Relaxed structures from a DFT study of interstitial H in amorphous Ga-Zn oxide (Ga:Zn = 1:5)

They can include metastable forms and reference structures, such as a clean host or a free molecule. Learned potentials proposed many of the starting structures, and made any amorphous part.

A periodic cell (Ga12HO78Zn60, charge -1), relaxed in r2SCAN:
151
Lattice="12.2873 0 0 0 12.2873 0 0 0 12.2873" pbc="T T T"
Zn 11.348 5.482 0
O 9.834 7.034 0.156
Zn 11.17 0.577 0.281
O 0.9 6.122 0.43
Zn 3.841 9.668 0.664
Zn 2.15 12.08 0.665
O 5.374 10.653 0.79
Zn 8.292 1.293 0.92
O 10.088 2.098 0.881
O 2.366 3.283 0.881
O 3.733 0.943 0.956
Zn 8.739 5.536 1.018
O 4.306 6.149 0.985
O 0.062 8.832 1.079
Zn 9.117 10.498 1.312
Zn 5.485 4.681 1.528
Zn 1.568 7.529 1.506
O 7.176 2.887 1.555
Zn 1.514 4.775 1.747
O 10.431 4.938 1.717
Zn 10.696 7.852 1.675
Zn 7.226 8.089 1.725
O 10.672 11.604 1.664
O 7.807 11.918 1.758
O 7.104 5.965 1.864
Zn 4.998 12.126 1.912
O 3.021 8.637 1.989
H 7.83 3.386 2.061
Zn 12.063 10.382 2.232
Zn 11.046 3.06 2.322
Zn 3.135 2.268 2.36
O 9.023 8.829 2.368
O 1.41 11.441 2.441
Zn 4.205 7.149 2.599
O 4.611 3.54 2.973
O 0.463 3.743 2.977
O 5.841 8.215 3.037
O 2.196 6.167 3.098
Zn 2.446 10.004 3.285
O 5.79 0.849 3.44
O 4.139 10.954 3.533
Zn 10.204 5.486 3.631
O 11.109 7.221 3.56
Ga 7.349 12.108 3.563
Zn 10.31 12.094 3.605
O 11.549 1.293 3.722
Zn 6.756 6.242 3.76
Zn 1.009 0.457 3.892
O 2.623 1.517 4.047
Ga 5.993 2.703 4.025
Zn 3.513 4.887 3.968
O 11.165 10.31 4.042
O 9.976 3.575 4.128
Zn 0.723 6.982 4.145
Ga 5.304 9.616 4.082
Zn 9.92 8.789 4.158
O 4.94 6.103 4.348
O 6.932 10.46 4.307
O 8.711 0.528 4.525
O 1.502 8.836 4.537
Zn 1.332 3.174 4.55
Zn 4.1 0.335 4.742
Zn 8.073 3.737 4.732
O 8.398 5.827 4.677
Ga 10.907 2.348 5.146
Zn 0.332 10.091 5.429
O 2.772 4.079 5.573
O 4.564 8.85 5.621
O 5.108 2.015 5.717
O 0.997 12.02 5.793
O 0.528 6.224 5.89
O 0.092 2.951 6.019
O 9.069 8.667 6.025
Zn 7.539 10.014 6.043
Zn 4.902 6.909 6.092
Zn 2.581 8.453 6.132
O 10.45 0.982 6.385
Zn 8.248 6.67 6.433
O 8.6 2.907 6.46
O 4.297 11.634 6.532
Ga 8.594 0.999 6.576
Ga 3.809 2.942 6.638
Zn 11.274 6.207 6.793
O 7.356 11.907 6.797
Zn 1.923 5.342 6.887
O 11.415 10.479 6.946
Ga 11.848 12.255 6.944
Zn 5.664 0.622 7.128
O 3.172 6.861 7.118
O 6.467 6.585 7.187
Zn 2.447 11.728 7.232
O 1.84 9.769 7.319
Zn 4.777 9.906 7.324
Ga 10.139 9.285 7.435
O 2.76 1.67 7.482
O 9.645 5.651 7.53
Zn 0.959 2.425 7.653
O 6.691 9.422 7.695
Ga 8.981 3.86 8.002
O 4.259 4.102 7.984
O 11.282 7.942 7.987
Zn 5.855 5.022 8.314
O 1.211 4.237 8.412
O 12.24 0.877 8.521
O 8.568 1.1 8.537
Zn 0.544 9.127 8.592
Zn 7.598 10.87 8.604
Zn 6.269 7.892 8.825
O 9.406 10.197 8.836
O 7.481 4.228 8.935
O 5.566 1.233 8.965
Zn 3.272 7.382 9.012
O 4.388 8.994 9.051
Zn 10.373 1.367 9.21
O 10.296 3.318 9.197
Zn 3.632 1.183 9.28
Zn 10.31 6.807 9.29
O 2.563 11.806 9.27
Zn 2.945 4.113 9.441
Zn 11.976 4.262 9.601
Ga 7.205 1.005 9.821
O 8.578 7.417 9.81
O 5.862 6.354 9.959
Zn 3.054 10.067 9.97
O 1.673 8.341 10.07
O 12.129 10.348 10.116
Zn 0.796 12.181 10.082
Zn 7.716 5.679 10.233
O 3.016 5.88 10.243
O 11.706 6.074 10.312
Ga 10.318 10.775 10.343
O 7.11 11.491 10.316
O 2.774 2.478 10.474
O 10.426 0.245 10.765
Zn 1.273 6.529 10.824
O 7.896 1.819 11.3
Zn 9.887 3.123 11.447
Zn 4.623 5.894 11.422
O 11.846 3.604 11.466
Ga 8.807 8.213 11.463
O 8.558 4.599 11.602
Zn 0.738 9.39 11.607
O 9.589 9.861 11.747
Zn 1.154 2.585 11.799
Zn 7.005 3.424 11.785
Zn 6.687 10.442 11.777
O 0.745 0.656 11.907
O 5.227 3.951 11.904
O 2.446 10.402 11.858
Zn 3.903 2.593 12.079
O 7.158 8.599 12.158

A periodic cell (Ga12HO78Zn60, charge -1), relaxed in HSE06:
151
Lattice="12.2873 0 0 0 12.2873 0 0 0 12.2873" pbc="T T T"
Zn 11.354 5.486 0
O 9.836 7.035 0.158
Zn 11.171 0.578 0.271
O 0.9 6.126 0.43
Zn 3.84 9.659 0.656
Zn 2.151 12.079 0.656
O 5.358 10.667 0.769
Zn 8.295 1.287 0.921
O 10.092 2.095 0.878
O 2.366 3.287 0.884
O 3.726 0.948 0.961
Zn 8.735 5.536 1.001
O 4.317 6.176 0.975
O 0.069 8.828 1.086
Zn 9.123 10.494 1.309
Zn 5.47 4.7 1.527
Zn 1.575 7.521 1.521
O 7.191 2.874 1.567
Zn 1.501 4.774 1.747
O 10.421 4.945 1.722
Zn 10.702 7.846 1.678
Zn 7.227 8.088 1.729
O 10.676 11.601 1.652
O 7.819 11.914 1.772
O 7.109 5.967 1.871
Zn 4.991 12.127 1.908
O 3.028 8.639 1.991
H 7.834 3.368 2.081
Zn 12.063 10.387 2.225
Zn 11.037 3.071 2.326
Zn 3.14 2.272 2.36
O 9.029 8.826 2.362
O 1.414 11.43 2.441
Zn 4.227 7.167 2.591
O 4.607 3.551 2.974
O 0.469 3.722 2.971
O 5.85 8.232 3.045
O 2.178 6.169 3.095
Zn 2.456 9.998 3.284
O 5.79 0.848 3.437
O 4.143 10.954 3.537
Zn 10.189 5.483 3.632
O 11.106 7.217 3.568
Ga 7.347 12.111 3.566
Zn 10.305 12.099 3.59
O 11.556 1.278 3.727
Zn 6.76 6.223 3.762
Zn 1.016 0.448 3.888
O 2.619 1.516 4.043
Ga 5.983 2.702 4.018
Zn 3.513 4.905 3.971
O 11.15 10.31 4.031
O 9.986 3.562 4.136
Ga 5.307 9.625 4.088
Zn 0.72 6.982 4.167
Zn 9.916 8.781 4.152
O 4.94 6.118 4.34
O 6.927 10.471 4.316
O 8.709 0.528 4.522
Zn 1.323 3.167 4.556
O 1.499 8.844 4.552
Zn 4.101 0.339 4.744
Zn 8.087 3.722 4.745
O 8.397 5.822 4.69
Ga 10.911 2.327 5.141
Zn 0.31 10.104 5.396
O 2.772 4.078 5.564
O 4.561 8.861 5.621
O 5.107 2.023 5.714
O 0.999 12.005 5.793
O 0.518 6.199 5.891
O 0.088 2.923 6.017
O 9.077 8.678 6.027
Zn 7.543 10.021 6.045
Zn 4.889 6.921 6.087
Zn 2.58 8.478 6.145
O 10.449 0.96 6.377
Zn 8.243 6.658 6.447
O 8.609 2.897 6.473
O 4.297 11.64 6.537
Ga 8.598 0.996 6.577
Ga 3.807 2.946 6.63
Zn 11.277 6.228 6.812
O 7.358 11.916 6.792
Zn 1.924 5.338 6.882
O 11.437 10.466 6.947
Ga 11.851 12.245 6.937
Zn 5.663 0.631 7.126
O 3.161 6.868 7.115
O 6.455 6.593 7.18
Zn 2.452 11.727 7.241
Zn 4.784 9.912 7.327
Ga 10.146 9.289 7.429
O 1.881 9.768 7.375
O 2.765 1.68 7.479
O 9.647 5.648 7.536
Zn 0.963 2.419 7.65
O 6.694 9.431 7.696
Ga 8.986 3.86 8.006
O 4.261 4.105 7.968
O 11.277 7.946 7.989
Zn 5.856 5.028 8.313
O 1.201 4.23 8.41
O 12.236 0.867 8.508
O 8.561 1.081 8.539
Zn 0.54 9.133 8.602
Zn 7.616 10.876 8.595
Zn 6.247 7.897 8.82
O 9.423 10.207 8.825
O 7.485 4.236 8.92
O 5.566 1.233 8.964
Zn 3.257 7.392 9.008
O 4.394 8.991 9.059
Zn 10.366 1.357 9.197
O 10.292 3.307 9.198
Zn 3.631 1.192 9.278
Zn 10.314 6.815 9.298
O 2.56 11.822 9.278
Zn 2.942 4.117 9.421
Zn 11.966 4.258 9.605
Ga 7.195 0.995 9.821
O 8.591 7.415 9.83
Zn 3.041 10.072 9.949
O 5.865 6.353 9.956
O 1.666 8.335 10.079
O 12.127 10.347 10.125
Zn 0.788 12.182 10.08
Zn 7.714 5.679 10.222
O 3.016 5.88 10.234
O 11.711 6.069 10.303
Ga 10.321 10.772 10.342
O 7.09 11.482 10.299
O 2.783 2.492 10.474
O 10.435 0.239 10.755
Zn 1.277 6.521 10.826
O 7.868 1.798 11.305
Zn 4.62 5.883 11.412
Zn 9.89 3.13 11.457
O 11.848 3.607 11.471
Ga 8.808 8.215 11.474
O 8.548 4.592 11.597
Zn 0.747 9.393 11.612
O 9.585 9.862 11.737
Zn 1.161 2.588 11.799
Zn 7.01 3.408 11.812
Zn 6.667 10.437 11.763
O 0.748 0.661 11.904
O 5.235 3.952 11.923
O 2.451 10.4 11.853
Zn 3.897 2.605 12.082
O 7.165 8.608 12.165

A periodic cell (Ga12O78Zn60), relaxed in r2SCAN:
150
Lattice="12.2873 0 0 0 12.2873 0 0 0 12.2873" pbc="T T T"
O 7.262 8.618 0.039
O 9.808 6.905 0.249
Zn 11.269 0.445 0.322
Zn 8.491 0.838 0.428
O 0.915 6.099 0.384
O 5.109 10.864 0.44
Zn 2.153 12.01 0.605
Zn 3.841 9.596 0.679
O 2.295 3.295 0.835
O 3.622 0.984 0.919
O 10.038 1.891 0.928
O 4.179 6.171 0.935
O 0.052 8.77 1.046
Zn 8.717 5.407 1.194
Zn 9.229 10.305 1.338
O 10.466 4.645 1.544
Zn 5.428 4.77 1.463
Zn 1.569 7.495 1.474
O 7.77 11.653 1.471
Zn 1.534 4.782 1.728
Zn 10.725 7.793 1.692
O 10.725 11.48 1.669
Zn 4.901 12.134 1.807
O 7.049 5.95 1.864
Zn 7.271 7.982 1.891
O 2.962 8.632 1.984
Zn 2.99 2.244 2.3
Zn 12.116 10.263 2.269
Zn 10.994 2.77 2.413
O 1.401 11.424 2.417
O 9.069 8.712 2.455
Zn 4.257 7.193 2.55
O 5.658 8.519 2.725
O 4.471 3.539 2.842
O 0.377 3.855 3.04
O 2.177 6.149 3.084
O 5.88 0.861 3.163
Zn 2.451 10.001 3.265
Ga 7.412 12.075 3.312
Zn 11.126 5.161 3.447
O 11.245 7.091 3.474
O 4.099 11.034 3.505
Zn 10.344 11.934 3.599
O 11.571 1.216 3.673
O 7.054 3.709 3.805
Zn 6.802 5.709 3.807
Zn 1.019 0.378 3.905
Ga 5.707 2.568 3.887
Zn 3.512 4.935 3.939
O 2.571 1.537 4.025
Ga 5.293 9.691 4.035
O 11.21 10.172 4.071
O 8.773 0.497 4.21
O 10.221 3.576 4.244
O 4.96 6.17 4.231
Zn 0.82 7.037 4.205
Zn 9.969 8.592 4.209
O 6.899 10.553 4.275
O 1.524 8.854 4.547
Zn 1.343 3.175 4.571
Zn 3.963 0.295 4.743
O 8.413 5.995 4.822
Zn 8.508 4.019 4.989
Ga 10.973 2.192 5.167
Zn 0.351 10.095 5.492
O 5.068 1.97 5.6
O 2.808 4.088 5.554
O 4.579 8.852 5.552
O 0.371 6.005 5.779
O 0.946 12.046 5.83
O 0.179 2.729 6.03
Zn 4.907 6.9 6.008
O 9.063 8.733 6.033
Zn 7.613 10.158 5.982
Zn 2.641 8.488 6.102
O 10.345 0.911 6.377
Zn 8.14 6.817 6.496
O 4.269 11.62 6.479
Ga 3.817 2.93 6.622
O 8.441 2.951 6.623
Zn 11.138 6.172 6.735
Zn 1.842 5.329 6.835
Ga 8.583 1.108 6.925
O 7.429 11.967 6.857
O 3.124 6.831 7.025
O 11.448 10.492 7.027
Ga 11.804 12.282 7.018
Zn 5.669 0.558 7.059
O 6.363 6.581 7.246
Zn 2.43 11.723 7.231
O 1.827 9.77 7.266
Zn 4.774 9.901 7.255
Ga 10.146 9.3 7.432
O 2.784 1.649 7.469
O 9.53 5.698 7.615
O 6.675 9.395 7.583
Zn 0.976 2.386 7.732
O 11.283 7.92 7.91
O 4.345 4.014 7.996
Ga 8.928 3.921 8.133
O 1.235 4.228 8.39
Zn 5.853 5.053 8.402
O 12.177 0.881 8.608
Zn 0.518 9.159 8.554
Zn 7.539 10.646 8.692
O 8.541 1.189 8.792
Zn 6.132 7.912 8.81
O 9.406 10.188 8.841
O 5.537 1.072 8.913
Zn 3.176 7.393 8.908
O 10.401 3.316 9.003
O 4.355 8.976 8.973
O 7.435 4.191 9.183
O 2.586 11.768 9.248
Zn 3.634 1.155 9.279
Zn 10.33 6.839 9.262
Zn 2.966 4.108 9.398
Zn 10.364 1.474 9.512
Zn 11.967 4.282 9.565
Ga 7.076 0.788 9.892
O 8.632 7.438 9.884
O 5.901 6.389 10.022
O 1.64 8.336 10.001
Zn 3.081 10.039 10.009
O 12.093 10.385 10.096
Zn 0.844 12.126 10.05
O 3.035 5.89 10.165
O 11.719 6.09 10.291
Zn 7.758 5.791 10.378
Ga 10.275 10.759 10.367
O 7.207 11.308 10.397
O 2.816 2.482 10.456
Zn 1.301 6.526 10.785
O 10.162 0.206 10.954
Zn 6.955 3.448 11.13
O 11.873 3.561 11.4
Zn 4.593 5.926 11.399
O 7.267 1.626 11.496
Ga 8.847 8.164 11.561
Zn 0.675 9.371 11.574
Zn 1.178 2.55 11.715
O 8.497 4.511 11.703
O 9.776 9.726 11.783
O 2.384 10.333 11.842
O 0.743 0.625 11.851
O 5.295 3.962 11.919
Zn 10.042 3.378 11.986
Zn 3.929 2.628 12.084
Zn 6.794 10.468 12.059
Zn 11.368 5.579 12.238
